Relaxed structures: ScV3As5

Hydrostatic pressure was applied to ScV3As5. The atoms and the lattice relaxed at each pressure.

ScV3As5 (P-62m), at 2 GPa, spin-polarized, relaxed in PBEsol (Quantum ESPRESSO):
{"group": "P-62m", "cell": {"a": 7.889, "c": 3.695}, "sites": [["As", "2d", "1/3", "2/3", 0.5], ["As", "3f", 0, 0.7598, 0], ["Sc", "1b", 0, 0, 0.5], ["V", "3g", 0, 0.584, 0.5]]}

ScV3As5 (P-62m), at 4 GPa, spin-polarized, relaxed in PBEsol (Quantum ESPRESSO):
{"group": "P-62m", "cell": {"a": 7.835, "c": 3.651}, "sites": [["As", "2d", "1/3", "2/3", 0.5], ["As", "3f", 0, 0.7595, 0], ["Sc", "1b", 0, 0, 0.5], ["V", "3g", 0, 0.5816, 0.5]]}

ScV3As5 (P-62m), at 6 GPa, spin-polarized, relaxed in PBEsol (Quantum ESPRESSO):
{"group": "P-62m", "cell": {"a": 7.791, "c": 3.61}, "sites": [["As", "2d", "1/3", "2/3", 0.5], ["As", "3f", 0, 0.7591, 0], ["Sc", "1b", 0, 0, 0.5], ["V", "3g", 0, 0.5792, 0.5]]}
